Relaxed point defects in PbTiBe4O7 (F-43m)

Each is one defect in a periodic cell, named by the atoms that it adds and removes. Nearby atoms may have rearranged, and its site needn't be the most stable one. Unless it was free, the lattice is the bulk crystal's, which may come from another functional.

One O vacancy (Be32O55Pb8Ti8), relaxed in r2SCAN:
103
Lattice="7.7215 0 -7.7215 -7.7215 -7.7215 0 0 7.7215 -7.7215" pbc="T T T"
O 1.934 1.926 -15.39
O 5.794 5.793 -15.403
Be 1.056 0.874 -14.569
Be 2.922 2.889 -14.471
Be 4.827 4.82 -14.477
Be 6.764 6.757 -14.486
O 1.934 0.053 -13.517
O 3.835 1.93 -13.513
O 1.934 3.808 -13.508
O 5.806 3.905 -13.515
O 3.912 5.796 -13.515
O 7.685 5.802 -13.516
O 5.797 7.689 -13.52
Be 2.922 0.972 -12.554
Be 1.056 2.986 -12.457
Be 6.773 4.835 -12.54
Be 4.827 6.759 -12.539
Pb 0.015 0.164 -11.746
O 0.006 -3.857 -11.578
O 1.934 1.935 -11.635
O 0.014 3.868 -11.575
O 5.783 5.782 -11.626
O 1.952 -1.94 -11.545
O -1.925 1.938 -11.55
O 5.806 1.928 -11.538
Pb 3.933 3.916 -11.527
O 1.938 5.792 -11.541
Be 0.965 -2.894 -10.616
Be 2.898 -0.955 -10.628
Be -2.894 0.957 -10.62
Be 4.827 0.966 -10.623
Be -0.958 2.904 -10.618
Be 6.773 2.903 -10.608
Be 0.98 4.835 -10.609
Be 2.913 6.756 -10.617
O 1.952 -3.823 -9.661
Ti -1.841 -1.93 -9.652
O 0.056 -1.93 -9.652
O 3.825 -1.93 -9.652
O -3.81 1.933 -9.657
O -0.037 1.934 -9.663
O -1.927 3.82 -9.654
O 5.783 3.817 -9.661
O 1.938 3.902 -9.651
O 0.048 5.791 -9.652
O 3.827 5.791 -9.652
O 1.938 7.681 -9.652
O -1.939 0.044 -9.643
O 1.952 -0.037 -9.642
O 5.794 0.04 -9.65
Ti 1.936 1.924 -9.638
O 3.912 1.928 -9.647
O 7.685 1.927 -9.641
Be 2.898 -2.906 -8.676
Be 0.965 -0.967 -8.688
Be -0.949 0.957 -8.695
Be 6.764 0.957 -8.686
Be -2.894 2.895 -8.681
Be 4.827 2.904 -8.684
Be 2.913 4.826 -8.687
Be 0.98 6.748 -8.695
O 1.952 -1.921 -7.759
Pb -3.788 -0.055 -7.777
Pb 3.841 -0.033 -7.755
O -1.916 1.932 -7.766
O 5.797 1.923 -7.754
O 1.938 5.791 -7.762
O -3.857 -3.865 -7.717
O -1.939 -1.921 -7.678
O 0.006 -0.004 -7.726
O 1.921 1.934 -7.681
O -3.856 3.856 -7.717
Pb -0.003 3.855 -7.716
O 0.014 7.714 -7.729
Pb 0.015 -4.025 -7.558
Be -2.894 -2.899 -6.765
Be -0.949 -0.974 -6.764
Be 0.953 0.961 -6.761
Be 2.885 2.907 -6.767
Ti -2.014 -5.791 -5.791
O -1.925 -3.828 -5.784
Ti -5.786 -1.945 -5.784
O -3.81 -1.935 -5.789
O -0.037 -1.941 -5.788
Ti 1.936 -1.916 -5.798
O -1.916 -0.045 -5.789
O 1.921 0.04 -5.788
Ti -1.935 1.93 -5.791
O 0.045 1.93 -5.791
O 3.773 1.93 -5.791
O 1.921 3.821 -5.795
Be -0.958 -2.897 -4.818
Be -2.894 -0.959 -4.827
Be 2.885 0.954 -4.815
Be 0.953 2.9 -4.821
O -3.857 -7.717 -3.865
O -1.927 -1.932 -3.901
O -3.856 0.005 -3.865
Pb -0.003 0.005 -3.866
O 1.921 1.927 -3.901
Pb -3.88 -3.827 -3.827
Ti -5.786 -5.784 -1.945
Ti -1.92 -1.93 -1.93
